Relaxed structures: P-1 In4Sn3O12(001) on R-3m NaHoS2(0001)

3 cells of In4Sn3O12(001) on 8 of NaHoS2(0001), with [110] along [11-20]; the film is strained by −2.1% and −4.5% in the plane and +4.2% along its normal. The learned potential PET-MAD placed the film on the substrate, for up to three pairs of terminations. DFT then relaxed up to 6 Å on each side of the interface, with the rest of the substrate held and the rest of the film rigid, and the same atoms of each slab alone.

The interface (24 Ho, 48 In, 24 Na, 144 O, 48 S and 36 Sn atoms), relaxed in r2SCAN+rVV10:
324
Lattice="3.9324 -6.8112 0 13.7636 3.4056 0 0 0 60.48" pbc="T T F"
Na 5.87 -3.422 7.901
Na 13.735 -3.422 7.901
Na 3.904 -0.016 7.901
Na 11.769 -0.016 7.901
S 3.937 -4.536 9.316
S 7.854 -4.547 9.259
S 11.802 -4.536 9.316
S 1.971 -1.13 9.316
S 5.888 -1.142 9.259
S 9.836 -1.13 9.316
S 13.752 -1.142 9.259
S 11.786 2.264 9.259
Ho 5.877 -5.688 10.843
Ho 3.911 -2.283 10.843
Ho 7.882 -2.263 10.784
Ho 11.775 -2.283 10.843
Ho 15.746 -2.263 10.784
Ho 5.915 1.143 10.784
Ho 9.809 1.123 10.843
Ho 13.78 1.143 10.784
S 5.918 -3.392 12.333
S 9.81 -3.417 12.336
S 13.783 -3.392 12.333
S 3.952 0.013 12.333
S 7.844 -0.011 12.336
S 11.817 0.013 12.333
S 15.709 -0.011 12.336
S 13.742 3.394 12.336
Na 3.932 -4.541 14.114
Na 7.865 -4.541 14.114
Na 11.797 -4.541 14.114
Na 1.966 -1.135 14.114
Na 5.899 -1.135 14.114
Na 9.831 -1.135 14.114
Na 13.764 -1.135 14.114
Na 11.797 2.27 14.114
S 5.899 -5.676 15.883
S 3.933 -2.27 15.883
S 7.865 -2.27 15.883
S 11.797 -2.27 15.883
S 15.73 -2.27 15.883
S 5.899 1.135 15.883
S 9.831 1.135 15.883
S 13.764 1.135 15.883
Ho 1.966 -3.406 17.389
Ho 5.899 -3.406 17.389
Ho 9.831 -3.406 17.389
Ho 13.764 -3.406 17.389
Ho 0 0 17.389
Ho 3.932 0 17.389
Ho 7.865 0 17.389
Ho 11.797 0 17.389
S 3.932 -4.541 18.894
S 7.865 -4.541 18.894
S 11.797 -4.541 18.894
S 1.966 -1.135 18.894
S 5.899 -1.135 18.894
S 9.831 -1.135 18.894
S 13.764 -1.135 18.894
S 11.797 2.27 18.894
Na 5.899 -5.676 20.664
Na 3.932 -2.27 20.664
Na 7.865 -2.27 20.664
Na 11.797 -2.27 20.664
Na 15.73 -2.27 20.664
Na 5.899 1.135 20.664
Na 9.831 1.135 20.664
Na 13.764 1.135 20.664
S 9.822 -3.404 22.295
S 7.876 -0.023 22.29
S 13.875 -3.392 22.448
S 5.818 -3.459 22.471
S 3.869 -0.07 22.481
S 11.889 0.064 22.525
S 2.025 -3.348 22.663
S 0.037 -0.019 22.708
Ho 11.784 -4.571 23.769
Ho 9.792 -1.156 23.81
Ho 7.874 -4.55 23.891
Ho 5.942 -1.152 23.885
Ho 13.834 -1.156 23.99
Ho 11.771 2.303 24.078
Ho 3.969 -4.536 24.242
Ho 2.018 -1.083 24.226
S 11.71 -2.36 25.211
S 6.001 1.143 25.233
S 7.932 -2.306 25.316
S 9.705 1.13 25.428
S 6.008 -5.58 25.561
S 15.693 -2.323 25.574
S 4.105 -2.115 25.663
S 13.905 0.967 25.997
Na 11.549 -0.28 26.711
Na 13.506 -2.807 27.024
Na 4.157 0.523 27.016
Na 7.631 -0.386 27.078
O 9.148 -4.581 28.135
O 3.334 -3.707 28.106
O 5.741 -0.665 28.198
O 3.982 -6.455 28.262
O 11.782 -1.855 28.319
Sn 4.423 -2.092 28.449
O 11.202 0.997 28.377
In 15.201 0.457 28.456
Sn 10.359 -3.129 28.633
Sn 12.419 2.535 28.627
O 2.592 -1.171 28.815
O 14.397 -3.321 28.922
O 8.521 -2.04 28.911
In 7.448 -3.887 29.096
In 9.483 1.683 29.329
O 11.418 -4.825 29.446
O 5.523 -3.555 29.523
O 13.507 0.94 29.587
In 3.861 -5.028 29.789
In 5.822 0.552 29.914
In 11.881 -0.478 29.957
O 7.732 -5.666 30.093
O 15.569 -0.995 30.103
O 9.855 -0.005 30.417
O 4.543 -1.373 30.545
O 16.277 -3.702 30.636
O 10.357 -2.68 30.636
Sn 2.785 -0.439 30.768
Sn 14.649 -2.57 30.861
Sn 8.736 -1.548 30.941
O 4.985 -6.336 31.147
O 12.823 -1.851 31.247
O 6.996 -0.649 31.23
O 13.634 -4.373 31.476
O 7.693 -3.275 31.453
O 1.891 -2.054 31.623
In 5.642 -2.667 31.714
In 13.63 1.877 31.707
In 11.59 -3.84 31.792
O 4.021 -4.03 31.934
O 9.902 -5.162 31.952
O 11.956 0.556 31.999
O 3.276 0.328 32.747
O 15.082 -1.935 32.783
O 9.175 -0.835 32.844
Sn 8.191 -4.69 32.915
Sn 2.338 -3.53 32.924
Sn 10.209 0.987 32.9
In 4.967 -5.644 33.254
In 12.833 -1.076 33.327
In 6.911 0.051 33.317
O 5.629 -1.598 33.541
O 13.5 2.945 33.542
O 6.295 -4.105 33.584
O 11.531 -2.727 33.566
O 14.185 0.417 33.617
O 8.28 1.569 33.556
O 8.512 -3.26 34.418
O 2.614 -2.125 34.418
O 10.479 2.416 34.418
O 3.304 -4.652 34.474
O 11.169 -0.111 34.474
O 5.27 1.024 34.474
In 15.781 -2.909 34.676
In 9.882 -1.774 34.676
In 3.983 -0.638 34.676
Sn 12.519 -3.86 35.104
Sn 6.62 -2.725 35.104
Sn 14.485 1.816 35.104
O 13.461 -2.008 35.249
O 7.562 -0.872 35.249
O 1.663 0.263 35.249
O 10.757 -3.452 35.992
O 4.858 -2.317 35.992
O 12.723 2.224 35.992
In 9.098 -4.788 36.333
In 3.199 -3.653 36.333
In 11.064 0.888 36.333
O 7.041 -4.212 36.462
O 14.906 0.329 36.462
O 9.007 1.464 36.462
O 15.725 -2.2 36.779
O 9.827 -1.065 36.779
O 3.928 0.07 36.779
Sn 6.083 -5.871 37.174
Sn 13.948 -1.33 37.174
Sn 8.049 -0.195 37.174
O 4.382 -4.891 37.635
O 12.246 -0.35 37.635
O 6.348 0.785 37.635
O 12.919 -2.95 37.751
O 7.02 -1.815 37.751
O 1.121 -0.68 37.751
In 16.783 -3.585 37.983
In 10.884 -2.45 37.983
In 4.986 -1.315 37.983
O 9.231 -3.808 38.305
O 3.333 -2.673 38.305
O 11.198 1.868 38.305
O 6.477 -5.25 39.165
In 13.332 -4.434 39.159
In 7.433 -3.299 39.159
In 1.535 -2.164 39.159
O 14.342 -0.709 39.165
O 8.443 0.426 39.165
Sn 4.184 -4.202 39.618
Sn 12.049 0.339 39.618
Sn 6.15 1.474 39.618
O 16.633 -2.375 39.748
O 10.734 -1.24 39.748
O 4.836 -0.104 39.748
O 11.38 -3.856 39.813
O 5.481 -2.721 39.813
O 13.346 1.82 39.813
O 8.489 -4.545 40.832
O 2.59 -3.41 40.832
O 13.74 -3.063 40.766
O 7.841 -1.928 40.766
O 1.942 -0.793 40.766
O 10.455 1.131 40.832
Sn 15.034 -1.579 40.962
Sn 9.135 -0.444 40.962
Sn 3.237 0.691 40.962
O 4.885 -5.074 41.413
In 11.788 -2.484 41.419
In 5.889 -1.348 41.419
O 12.75 -0.534 41.413
O 6.851 0.602 41.413
In 13.754 3.192 41.419
O 15.888 -3.108 42.275
O 9.989 -1.972 42.275
O 4.09 -0.837 42.275
In 8.338 -3.336 42.597
In 2.439 -2.2 42.597
In 10.304 2.34 42.597
O 12.203 -3.966 42.828
O 6.305 -2.831 42.828
O 14.17 1.71 42.828
O 6.983 -5.432 42.949
O 14.848 -0.891 42.949
O 8.949 0.244 42.949
Sn 5.279 -4.453 43.406
Sn 13.144 0.088 43.406
Sn 7.246 1.223 43.406
O 9.402 -4.716 43.801
O 3.503 -3.581 43.801
O 11.368 0.96 43.801
O 4.324 -6.113 44.118
O 12.189 -1.572 44.118
O 6.29 -0.437 44.118
In 16.029 -2.134 44.247
In 10.13 -0.998 44.247
In 4.232 0.137 44.247
O 14.368 -3.466 44.587
O 8.469 -2.331 44.587
O 2.57 -1.196 44.587
O 5.766 -3.777 45.331
O 13.63 0.764 45.331
O 7.732 1.899 45.331
Sn 12.607 -3.06 45.476
Sn 6.708 -1.925 45.476
Sn 0.809 -0.789 45.476
In 9.343 -4.011 45.903
In 3.445 -2.876 45.903
In 11.31 1.665 45.903
O 8.059 -5.673 46.106
O 15.924 -1.132 46.106
O 10.025 0.003 46.106
O 16.611 -3.659 46.159
O 10.713 -2.524 46.159
O 4.814 -1.388 46.159
O 5.031 -6.216 46.999
O 12.896 -1.675 46.999
O 6.997 -0.54 46.999
O 13.586 -4.202 47.055
O 7.688 -3.067 47.055
O 1.789 -1.932 47.055
In 6.402 -4.708 47.302
In 14.267 -0.167 47.302
In 8.369 0.968 47.302
Sn 16.883 -2.237 47.669
Sn 10.984 -1.102 47.669
Sn 5.086 0.033 47.669
O 10.061 -4.968 47.785
O 4.162 -3.833 47.785
O 12.027 0.707 47.785
O 15.171 -1.766 48.6
O 9.273 -0.631 48.6
O 3.374 0.505 48.6
In 13.523 -3.073 48.83
In 7.624 -1.938 48.83
In 1.725 -0.802 48.83
O 11.497 -2.514 49.111
O 5.598 -1.379 49.111
O 13.463 3.162 49.111
O 6.345 -3.998 49.428
O 14.21 0.543 49.428
O 8.312 1.678 49.428
Sn 10.48 -4.255 49.697
Sn 4.581 -3.119 49.697
Sn 12.446 1.421 49.697
O 8.807 -3.175 49.965
O 2.908 -2.04 49.965
O 10.773 2.501 49.965
O 3.469 -4.635 50.358
O 11.334 -0.094 50.358
O 5.435 1.041 50.358
In 7.396 -5.187 50.881
In 15.261 -0.647 50.881
In 9.362 0.489 50.881
O 13.681 -2.12 51.081
O 7.782 -0.984 51.081
O 1.883 0.151 51.081
In 3.868 -6.301 51.477
In 11.733 -1.76 51.477
In 5.834 -0.625 51.477
O 10.735 -3.594 51.656
O 4.837 -2.459 51.656
O 12.701 2.082 51.656
Sn 14.777 -3.758 51.964
Sn 8.879 -2.623 51.964
Sn 2.98 -1.488 51.964
O 7.5 -3.844 52.474
O 1.601 -2.708 52.474
O 15.924 -2.241 52.492
O 10.025 -1.106 52.492
O 4.127 0.03 52.492
O 9.466 1.832 52.474

The strained slab of P-1 In4Sn3O12(001) alone (48 In, 144 O and 36 Sn atoms), relaxed in r2SCAN+rVV10:
228
Lattice="3.9324 -6.8112 0 13.7636 3.4056 0 0 0 38.4" pbc="T T F"
O 3.861 -6.474 7.032
O 9.224 -4.676 7.01
O 3.326 -3.541 7.011
O 11.726 -1.933 7.032
O 5.827 -0.798 7.032
O 11.191 0.999 7.011
Sn 10.361 -3.159 7.546
Sn 4.462 -2.024 7.546
Sn 12.327 2.517 7.546
O 14.405 -3.323 7.842
O 8.507 -2.188 7.842
O 2.608 -1.052 7.842
In 7.508 -4.019 8.017
In 15.373 0.522 8.017
In 9.474 1.657 8.018
O 11.463 -4.792 8.431
O 5.565 -3.657 8.431
O 13.429 0.884 8.431
In 3.975 -5.127 8.63
In 11.84 -0.586 8.63
In 5.941 0.549 8.63
O 7.896 -5.682 9.143
O 15.761 -1.141 9.143
O 9.862 -0.006 9.143
O 16.328 -3.743 9.54
O 10.429 -2.608 9.54
O 4.531 -1.473 9.54
Sn 14.655 -2.662 9.793
Sn 8.756 -1.527 9.793
Sn 2.858 -0.392 9.793
O 5.027 -6.33 10.072
O 12.892 -1.789 10.072
O 6.994 -0.654 10.072
O 13.648 -4.402 10.387
O 7.75 -3.267 10.387
O 1.851 -2.132 10.387
In 11.617 -3.85 10.665
In 5.719 -2.715 10.665
In 13.584 1.826 10.665
O 9.961 -5.155 10.886
O 4.063 -4.02 10.886
O 11.928 0.521 10.886
O 15.085 -1.952 11.705
O 9.186 -0.817 11.705
O 3.287 0.318 11.705
Sn 8.253 -4.684 11.819
Sn 2.355 -3.549 11.819
Sn 10.22 0.992 11.819
In 4.969 -5.62 12.187
In 12.834 -1.08 12.187
In 6.936 0.056 12.187
O 6.337 -4.114 12.49
O 11.556 -2.727 12.451
O 5.658 -1.592 12.451
O 14.202 0.427 12.49
O 8.303 1.562 12.49
O 13.523 2.949 12.451
O 8.53 -3.257 13.326
O 2.631 -2.122 13.326
O 10.496 2.419 13.326
O 3.322 -4.649 13.382
O 11.187 -0.108 13.382
O 5.288 1.027 13.382
In 15.798 -2.906 13.584
In 9.9 -1.771 13.584
In 4.001 -0.635 13.584
Sn 12.537 -3.857 14.012
Sn 6.638 -2.722 14.012
Sn 14.503 1.819 14.012
O 13.478 -2.005 14.157
O 7.58 -0.87 14.157
O 1.681 0.266 14.157
O 10.774 -3.449 14.899
O 4.876 -2.314 14.899
O 12.741 2.227 14.899
In 9.116 -4.785 15.24
In 3.217 -3.65 15.24
In 11.082 0.891 15.24
O 7.058 -4.209 15.37
O 14.923 0.331 15.37
O 9.025 1.467 15.37
O 15.743 -2.197 15.686
O 9.844 -1.062 15.686
O 3.946 0.073 15.686
Sn 6.101 -5.868 16.081
Sn 13.966 -1.327 16.081
Sn 8.067 -0.192 16.081
O 4.399 -4.888 16.542
O 12.264 -0.348 16.542
O 6.365 0.788 16.542
O 12.937 -2.947 16.659
O 7.038 -1.812 16.659
O 1.139 -0.677 16.659
In 16.801 -3.582 16.891
In 10.902 -2.447 16.891
In 5.003 -1.312 16.891
O 9.249 -3.805 17.213
O 3.35 -2.67 17.213
O 11.215 1.871 17.213
O 6.494 -5.247 18.073
In 13.35 -4.431 18.067
In 7.451 -3.296 18.067
In 1.552 -2.161 18.067
O 14.359 -0.707 18.073
O 8.461 0.429 18.073
Sn 4.201 -4.199 18.525
Sn 12.066 0.342 18.525
Sn 6.168 1.477 18.525
O 11.397 -3.853 18.721
O 5.499 -2.718 18.721
O 16.651 -2.372 18.655
O 10.752 -1.237 18.655
O 4.853 -0.102 18.655
O 13.363 1.823 18.721
O 8.507 -4.542 19.74
O 2.608 -3.407 19.74
O 13.758 -3.06 19.674
O 7.859 -1.925 19.674
O 1.96 -0.79 19.674
O 10.473 1.134 19.74
Sn 15.052 -1.577 19.87
Sn 9.153 -0.441 19.87
Sn 3.254 0.694 19.87
O 4.903 -5.072 20.32
In 11.806 -2.481 20.327
In 5.907 -1.346 20.327
O 12.768 -0.531 20.32
O 6.869 0.604 20.32
In 13.772 3.195 20.327
O 15.905 -3.105 21.183
O 10.007 -1.97 21.183
O 4.108 -0.834 21.183
In 8.355 -3.333 21.505
In 2.457 -2.198 21.505
In 10.322 2.343 21.505
O 12.221 -3.963 21.736
O 6.322 -2.828 21.736
O 14.187 1.712 21.736
O 7.001 -5.429 21.857
O 14.866 -0.888 21.857
O 8.967 0.247 21.857
Sn 5.297 -4.45 22.314
Sn 13.162 0.09 22.314
Sn 7.263 1.226 22.314
O 9.42 -4.713 22.709
O 3.521 -3.578 22.709
O 11.386 0.963 22.709
O 4.342 -6.11 23.026
O 12.207 -1.569 23.026
O 6.308 -0.434 23.026
In 16.047 -2.131 23.155
In 10.148 -0.996 23.155
In 4.249 0.14 23.155
O 14.385 -3.463 23.495
O 8.487 -2.328 23.495
O 2.588 -1.193 23.495
O 5.783 -3.774 24.239
O 13.648 0.767 24.239
O 7.75 1.902 24.239
Sn 12.624 -3.057 24.384
Sn 6.726 -1.922 24.384
Sn 0.827 -0.787 24.384
In 9.361 -4.008 24.811
In 3.462 -2.873 24.811
In 11.327 1.668 24.811
O 8.077 -5.67 25.014
O 15.942 -1.129 25.014
O 10.043 0.006 25.014
O 16.629 -3.656 25.067
O 10.73 -2.521 25.067
O 4.832 -1.386 25.067
O 5.049 -6.213 25.907
O 12.914 -1.673 25.907
O 7.015 -0.538 25.907
O 13.604 -4.2 25.963
O 7.705 -3.065 25.963
O 1.807 -1.929 25.963
In 6.42 -4.705 26.209
In 14.285 -0.164 26.209
In 8.386 0.971 26.209
Sn 16.901 -2.235 26.577
Sn 11.002 -1.099 26.577
Sn 5.103 0.036 26.577
O 10.079 -4.966 26.693
O 4.18 -3.83 26.693
O 12.045 0.71 26.693
O 15.189 -1.763 27.508
O 9.29 -0.628 27.508
O 3.391 0.507 27.508
In 13.54 -3.07 27.738
In 7.642 -1.935 27.738
In 1.743 -0.8 27.738
O 11.514 -2.511 28.018
O 5.616 -1.376 28.018
O 13.481 3.165 28.018
O 6.363 -3.995 28.336
O 14.228 0.546 28.336
O 8.329 1.681 28.336
Sn 10.498 -4.252 28.605
Sn 4.599 -3.117 28.605
Sn 12.464 1.424 28.605
O 8.825 -3.172 28.872
O 2.926 -2.037 28.872
O 10.791 2.504 28.872
O 3.487 -4.632 29.265
O 11.351 -0.091 29.265
O 5.453 1.044 29.265
In 7.414 -5.185 29.789
In 15.278 -0.644 29.789
In 9.38 0.491 29.789
O 13.698 -2.117 29.988
O 7.8 -0.982 29.988
O 1.901 0.154 29.988
In 3.886 -6.298 30.385
In 11.75 -1.757 30.385
In 5.852 -0.622 30.385
O 10.753 -3.592 30.563
O 4.854 -2.456 30.563
O 12.719 2.084 30.563
Sn 14.795 -3.755 30.872
Sn 8.896 -2.62 30.872
Sn 2.998 -1.485 30.872
O 7.518 -3.841 31.382
O 1.619 -2.706 31.382
O 15.941 -2.238 31.4
O 10.043 -1.103 31.4
O 4.144 0.032 31.4
O 9.484 1.835 31.382

The interface (24 Ho, 48 In, 24 Na, 144 O, 48 S and 36 Sn atoms), relaxed in r2SCAN+rVV10:
324
Lattice="3.9324 -6.8112 0 13.7636 3.4056 0 0 0 60.48" pbc="T T F"
Na 5.87 -3.422 7.863
Na 13.735 -3.422 7.863
Na 3.904 -0.016 7.863
Na 11.769 -0.016 7.863
S 7.854 -4.547 9.22
S 5.888 -1.142 9.22
S 13.752 -1.142 9.22
S 11.786 2.264 9.22
S 3.937 -4.536 9.277
S 11.802 -4.536 9.277
S 1.971 -1.13 9.277
S 9.836 -1.13 9.277
Ho 7.882 -2.263 10.745
Ho 15.746 -2.263 10.745
Ho 5.915 1.143 10.745
Ho 13.78 1.143 10.745
Ho 5.877 -5.688 10.804
Ho 3.911 -2.283 10.804
Ho 11.775 -2.283 10.804
Ho 9.809 1.123 10.804
S 5.918 -3.392 12.294
S 9.81 -3.417 12.297
S 13.783 -3.392 12.294
S 3.952 0.013 12.294
S 7.844 -0.011 12.297
S 11.817 0.013 12.294
S 15.709 -0.011 12.297
S 13.742 3.394 12.297
Na 3.932 -4.541 14.075
Na 7.865 -4.541 14.075
Na 11.797 -4.541 14.075
Na 1.966 -1.135 14.075
Na 5.899 -1.135 14.075
Na 9.831 -1.135 14.075
Na 13.764 -1.135 14.075
Na 11.797 2.27 14.075
S 5.899 -5.676 15.844
S 3.933 -2.27 15.844
S 7.865 -2.27 15.844
S 11.797 -2.27 15.844
S 15.73 -2.27 15.844
S 5.899 1.135 15.844
S 9.831 1.135 15.844
S 13.764 1.135 15.844
Ho 1.966 -3.406 17.35
Ho 5.899 -3.406 17.35
Ho 9.831 -3.406 17.35
Ho 13.764 -3.406 17.35
Ho 0 0 17.35
Ho 3.932 0 17.35
Ho 7.865 0 17.35
Ho 11.797 0 17.35
S 3.932 -4.541 18.856
S 7.865 -4.541 18.856
S 11.797 -4.541 18.856
S 1.966 -1.135 18.856
S 5.899 -1.135 18.856
S 9.831 -1.135 18.856
S 13.764 -1.135 18.856
S 11.797 2.27 18.856
Na 5.899 -5.676 20.625
Na 3.932 -2.27 20.625
Na 7.865 -2.27 20.625
Na 11.797 -2.27 20.625
Na 15.73 -2.27 20.625
Na 5.899 1.135 20.625
Na 9.831 1.135 20.625
Na 13.764 1.135 20.625
S 9.802 -3.449 22.35
S 11.846 0.003 22.304
S 3.999 -6.789 22.431
S 13.74 -3.364 22.366
S 7.778 0.017 22.403
S 2.004 -3.382 22.487
S 5.869 -3.37 22.53
S 3.952 -0.043 22.564
Ho 9.883 -1.101 23.735
Ho 7.87 -4.525 23.886
Ho 11.821 -4.477 23.873
Ho 11.812 2.28 23.86
Ho 3.865 -4.596 24.028
Ho 5.954 -1.122 24.03
Ho 13.755 -1.116 23.988
Ho 1.88 -1.192 24.054
S 9.821 1.122 25.18
S 8.017 -2.2 25.336
S 5.874 -5.706 25.423
S 15.682 -2.329 25.402
S 11.725 -2.228 25.397
S 13.646 1.129 25.431
S 5.955 1.24 25.648
S 4.003 -2.3 25.696
Na 6.602 -3.68 26.818
Na 13.701 -3.612 26.918
Na 9.528 -0.697 27.147
Na 3.766 0.19 27.08
In 10.003 -4.468 28.086
O 8.014 -4.665 28.228
O 10.085 1.214 28.204
In 3.877 -2.942 28.312
O 11.901 -3.753 28.379
O 15.886 -0.4 28.425
O 5.93 -2.665 28.526
In 12.03 1.469 28.489
O 14.034 1.876 28.473
O 16.003 -3.146 29.073
O 10.068 -1.697 29.09
O 4.173 -0.687 29.087
O 7.035 0.752 29.348
Sn 4.218 -6.613 29.422
Sn 11.99 -2.091 29.433
Sn 6.148 -0.977 29.469
O 5.013 -4.853 29.587
O 12.812 -0.312 29.609
In 7.063 -4.134 29.967
In 14.904 0.429 29.976
In 9.043 1.549 29.952
O 13.361 -3.157 30.445
O 7.458 -2.067 30.522
O 9.451 -3.932 30.551
O 1.565 -0.855 30.598
O 3.521 -2.735 30.663
O 11.303 1.739 30.705
Sn 15.265 -3.092 30.996
Sn 9.369 -1.984 30.999
Sn 3.477 -0.799 31.049
O 9.394 -0.018 31.433
O 7.521 -5.646 31.459
O 17.253 -2.976 31.472
O 11.364 -1.876 31.487
O 15.34 -1.136 31.455
O 5.509 -0.669 31.46
In 4.051 -4.346 31.789
In 11.929 0.165 31.835
In 6.007 1.377 31.837
O 6.052 -3.71 32.096
O 13.919 0.829 32.084
O 8.023 1.968 32.055
In 0.612 -0.752 32.927
O 14.582 -3.107 33.004
In 12.41 -3.039 32.959
O 8.695 -1.978 33.007
In 6.511 -1.894 32.951
O 2.814 -0.792 33.037
Sn 6.91 -5.184 33.424
Sn 14.793 -0.647 33.411
Sn 8.887 0.482 33.4
O 4.969 -5.573 33.589
O 8.944 -4.802 33.584
O 3.054 -3.663 33.564
O 12.845 -1.034 33.592
O 6.943 0.11 33.589
O 10.906 0.856 33.574
O 12.925 -4.537 34.629
O 7.026 -3.402 34.629
O 10.982 -2.668 34.562
O 5.083 -1.532 34.562
O 14.891 1.139 34.629
O 12.948 3.009 34.562
Sn 9.05 -3.046 34.758
Sn 3.151 -1.911 34.758
Sn 11.016 2.63 34.758
In 3.591 -5.228 35.215
O 15.185 -1.681 35.209
In 11.456 -0.687 35.215
O 9.287 -0.545 35.209
In 5.557 0.448 35.215
O 3.388 0.59 35.209
O 9.947 -4.55 36.071
O 4.048 -3.415 36.071
O 11.913 1.126 36.071
In 11.953 -3.801 36.393
In 6.054 -2.666 36.393
In 13.919 1.875 36.393
O 4.668 -6.329 36.624
O 12.533 -1.788 36.624
O 6.634 -0.653 36.624
O 14.446 -3.676 36.745
O 8.547 -2.541 36.745
O 2.648 -1.406 36.745
Sn 14.45 -1.712 37.202
Sn 8.551 -0.576 37.202
Sn 2.653 0.559 37.202
O 6.718 -4.278 37.597
O 14.583 0.263 37.597
O 8.684 1.398 37.597
O 16.365 -1.714 37.914
O 10.466 -0.579 37.914
O 4.568 0.556 37.914
In 9.033 -4.185 38.043
In 3.134 -3.05 38.043
In 10.999 1.491 38.043
O 11.017 -3.413 38.383
O 5.119 -2.278 38.383
O 12.983 2.263 38.383
O 5.756 -6.335 39.127
O 13.621 -1.795 39.127
O 7.723 -0.659 39.127
Sn 3.681 -6.225 39.272
Sn 11.546 -1.684 39.272
Sn 5.647 -0.549 39.272
In 6.136 -3.875 39.699
In 14.001 0.666 39.699
In 8.103 1.801 39.699
O 8.218 -3.594 39.902
O 2.319 -2.458 39.902
O 10.184 2.082 39.902
O 4.164 -4.317 39.955
O 12.028 0.224 39.955
O 6.13 1.359 39.955
O 16.101 -2.378 40.795
O 10.202 -1.243 40.795
O 4.304 -0.108 40.795
O 12.046 -3.104 40.851
O 6.147 -1.969 40.851
O 14.012 2.572 40.851
In 14.129 -2.821 41.053
In 8.23 -1.686 41.053
In 2.332 -0.551 41.053
Sn 8.719 -5.013 41.482
Sn 2.82 -3.877 41.482
Sn 10.685 0.663 41.482
O 6.644 -4.902 41.627
O 14.509 -0.361 41.627
O 8.61 0.774 41.627
O 9.246 -3.283 42.369
O 3.348 -2.147 42.369
O 11.212 2.393 42.369
In 11.233 -2.514 42.71
In 5.334 -1.379 42.71
In 13.199 3.162 42.71
O 3.898 -4.985 42.839
O 11.763 -0.445 42.839
O 5.864 0.691 42.839
O 13.543 -2.419 43.156
O 7.644 -1.284 43.156
O 1.745 -0.148 43.156
Sn 5.813 -4.985 43.551
Sn 13.678 -0.445 43.551
Sn 7.78 0.691 43.551
O 11.714 -4.157 44.012
O 5.816 -3.022 44.012
O 13.68 1.519 44.012
O 7.731 -4.904 44.128
O 15.596 -0.363 44.128
O 9.697 0.772 44.128
In 14.213 -4.027 44.361
In 8.315 -2.892 44.361
In 2.416 -1.757 44.361
O 16.216 -3.275 44.682
O 10.317 -2.14 44.682
O 4.419 -1.004 44.682
O 5.079 -5.016 45.542
In 2.911 -4.869 45.537
O 12.944 -0.475 45.542
In 10.776 -0.328 45.537
O 7.045 0.66 45.542
In 4.877 0.807 45.537
Sn 11.216 -3.641 45.995
Sn 5.318 -2.506 45.995
Sn 13.183 2.035 45.995
O 13.24 -3.292 46.125
O 7.342 -2.157 46.125
O 1.443 -1.022 46.125
O 9.285 -4.024 46.191
O 3.386 -2.889 46.191
O 11.251 1.652 46.191
O 7.418 -5.672 47.144
O 15.283 -1.131 47.144
O 9.384 0.004 47.144
O 17.226 -3 47.21
O 11.327 -1.865 47.21
O 5.428 -0.73 47.21
Sn 5.474 -6.041 47.362
Sn 13.338 -1.5 47.362
Sn 7.44 -0.365 47.362
O 11.574 -4.749 47.749
O 5.675 -3.614 47.749
O 13.54 0.927 47.749
In 7.862 -3.658 47.789
In 1.963 -2.523 47.789
In 9.828 2.018 47.789
O 14.194 -2.983 48.67
O 8.295 -1.848 48.67
O 2.397 -0.713 48.67
In 16.174 -2.31 48.917
In 10.276 -1.175 48.917
In 4.377 -0.04 48.917
O 8.86 -4.831 49.288
O 2.961 -3.696 49.288
O 10.826 0.845 49.288
O 4.943 -5.56 49.365
O 12.808 -1.019 49.365
O 6.909 0.116 49.365
Sn 10.883 -4.731 49.733
Sn 4.984 -3.596 49.733
Sn 12.849 0.945 49.733
O 10.854 -2.761 50.062
O 4.955 -1.625 50.062
O 12.82 2.915 50.062
O 12.781 -4.599 50.315
O 6.882 -3.464 50.315
O 14.747 1.077 50.315
In 13.208 -2.534 50.91
In 7.309 -1.399 50.91
In 1.411 -0.264 50.91
O 15.259 -1.833 51.187
O 9.36 -0.698 51.187
O 3.462 0.438 51.187
Sn 8.173 -4.583 51.358
Sn 2.275 -3.447 51.358
Sn 10.14 1.093 51.358
O 10.152 -4.778 51.665
O 4.253 -3.643 51.665
O 12.118 0.898 51.665
In 16.216 -3.681 52.202
In 10.318 -2.546 52.202
In 4.419 -1.411 52.202
O 14.221 -4.043 52.427
O 8.322 -2.908 52.427
O 2.424 -1.773 52.427
O 4.284 -6.508 52.565
O 12.149 -1.967 52.565
O 6.25 -0.832 52.565
